Relaxed crystal structures

LiIr4Al3 (I4/mmm), relaxed in r2SCAN+rVV10:
{"group": "I4/mmm", "cell": {"a": 4.183, "c": 11.826}, "sites": [["Li", "2a", 0, 0, 0], ["Ir", "8g", 0, 0.5, 0.1245], ["Al", "2b", 0, 0, 0.5], ["Al", "4e", 0, 0, 0.2458]]}

KIr2B2 (I4/mmm), relaxed in r2SCAN+rVV10:
{"group": "I4/mmm", "cell": {"a": 3.939, "c": 11.519}, "sites": [["K", "2a", 0, 0, 0], ["Ir", "4d", 0, 0.5, 0.25], ["B", "4e", 0, 0, 0.3083]]}

BaIr2Ge2 (I4/mmm), relaxed in r2SCAN+rVV10:
{"group": "I4/mmm", "cell": {"a": 4.182, "c": 11.952}, "sites": [["Ba", "2a", 0, 0, 0], ["Ir", "4d", 0, 0.5, 0.25], ["Ge", "4e", 0, 0, 0.356]]}

K5Ir8B8 (I4/mmm), relaxed in r2SCAN+rVV10:
{"group": "I4/mmm", "cell": {"a": 3.938, "c": 54.457}, "sites": [["K", "2a", 0, 0, 0], ["K", "4e", 0, 0, 0.3942], ["K", "4e", 0, 0, 0.2099], ["Ir", "8g", 0, 0.5, 0.0529], ["Ir", "8g", 0, 0.5, 0.1587], ["B", "4e", 0, 0, 0.0654], ["B", "4e", 0, 0, 0.4595], ["B", "4e", 0, 0, 0.1462], ["B", "4e", 0, 0, 0.3286]]}

Na5Ir8B8 (I4/mmm), relaxed in r2SCAN+rVV10:
{"group": "I4/mmm", "cell": {"a": 3.913, "c": 45.276}, "sites": [["Na", "2a", 0, 0, 0], ["Na", "4e", 0, 0, 0.3903], ["Na", "4e", 0, 0, 0.2167], ["Ir", "8g", 0, 0.5, 0.0548], ["Ir", "8g", 0, 0.5, 0.1646], ["B", "4e", 0, 0, 0.0705], ["B", "4e", 0, 0, 0.4609], ["B", "4e", 0, 0, 0.1487], ["B", "4e", 0, 0, 0.3192]]}

Ba3Ir4B4 (I4/mmm), relaxed in r2SCAN+rVV10:
{"group": "I4/mmm", "cell": {"a": 3.924, "c": 30.839}, "sites": [["Ba", "2a", 0, 0, 0], ["Ba", "4e", 0, 0, 0.3187], ["Ir", "8g", 0, 0.5, 0.0923], ["B", "4e", 0, 0, 0.1191], ["B", "4e", 0, 0, 0.4331]]}

Na3Ba2Ir6B6 (I4/mmm), relaxed in r2SCAN+rVV10:
{"group": "I4/mmm", "cell": {"a": 3.926, "c": 41.449}, "sites": [["Na", "2a", 0, 0, 0], ["Na", "4e", 0, 0, 0.4431], ["Ba", "4e", 0, 0, 0.1814], ["Ir", "8g", 0, 0.5, 0.1129], ["Ir", "4d", 0, 0.5, 0.25], ["B", "4e", 0, 0, 0.0955], ["B", "4e", 0, 0, 0.3679], ["B", "4e", 0, 0, 0.2688]]}

Ba5Ir6B6 (I4/mmm), relaxed in r2SCAN+rVV10:
{"group": "I4/mmm", "cell": {"a": 3.928, "c": 49.423}, "sites": [["Ba", "2a", 0, 0, 0], ["Ba", "4e", 0, 0, 0.4207], ["Ba", "4e", 0, 0, 0.1924], ["Ir", "8g", 0, 0.5, 0.1349], ["Ir", "4d", 0, 0.5, 0.25], ["B", "4e", 0, 0, 0.1184], ["B", "4e", 0, 0, 0.3492], ["B", "4e", 0, 0, 0.2657]]}

CsIr2B2 (Fddd), relaxed in r2SCAN+rVV10:
{"group": "Fddd", "origin": 2, "cell": {"a": 6.386, "b": 9.564, "c": 10.706}, "sites": [["Cs", "8a", 0.125, 0.125, 0.125], ["Ir", "16g", 0.125, 0.125, 0.4912], ["B", "16f", 0.125, 0.4603, 0.125]]}

CsIr2B2 (Pmna), relaxed in r2SCAN+rVV10:
{"group": "Pmna", "cell": {"a": 5.615, "b": 6.749, "c": 5.898}, "sites": [["Cs", "2d", 0, 0.5, 0], ["Ir", "2a", 0, 0, 0], ["Ir", "2b", 0.5, 0, 0], ["B", "4g", 0.25, 0.059, 0.25]]}
